Relaxed surfaces of Cs2Ir2Pt2As2SiGe (C2)

Miller indices refer to the conventional cell with roughly a = 5.7 Å, b = 14.8 Å, c = 5.7 Å, beta = 90.2°. A slab's termination, or an adsorbate's site, needn't be the most stable one. Unless it was free, the lattice is the bulk crystal's, which may come from another functional.

A (010) slab (4 As, 4 Cs, 2 Ge, 4 Ir, 4 Pt and 2 Si atoms), relaxed in PBEsol with the first 6 atoms held:
20
Lattice="5.6377 0 0 0.0107 5.6387 0 0 0 31.1552" pbc="T T F"
Si 0 0 13.209
Ge 2.824 2.819 13.37
Cs 2.819 0 15.575
Cs 0.005 2.819 15.58
As 0 0 17.839
As 2.824 2.819 17.839
Cs 0 0 8.477
As 2.819 0 10.446
As 0.005 2.819 10.446
Ir 1.407 1.405 11.883
Pt 4.232 1.409 11.901
Pt 1.417 4.23 11.901
Ir 4.241 4.234 11.883
Pt 1.409 1.41 19.287
Ir 4.236 1.414 19.267
Ir 1.413 4.225 19.267
Pt 4.239 4.228 19.287
Si 0.005 2.819 20.601
Ge 2.819 0 20.762
Cs 2.824 2.819 22.736

A (010) slab (4 As, 4 Cs, 2 Ge, 4 Ir, 4 Pt and 2 Si atoms), relaxed in PBEsol with the first 8 atoms held:
20
Lattice="5.6377 0 0 0.0107 5.6387 0 0 0 28.9012" pbc="T T F"
Cs 2.819 0 13.317
Cs 0.005 2.819 13.321
As 0 0 15.58
As 2.824 2.819 15.58
Pt 1.411 1.411 17.032
Ir 4.235 1.414 17.011
Ir 1.413 4.225 17.011
Pt 4.238 4.228 17.032
As 2.819 0 8.161
As 0.005 2.819 8.161
Ir 1.406 1.404 9.6
Pt 4.235 1.405 9.617
Pt 1.413 4.234 9.617
Ir 4.242 4.235 9.6
Si 0 0 10.932
Ge 2.824 2.819 11.071
Si 0.005 2.819 18.344
Ge 2.819 0 18.506
Cs 0 0 20.477
Cs 2.824 2.819 20.478
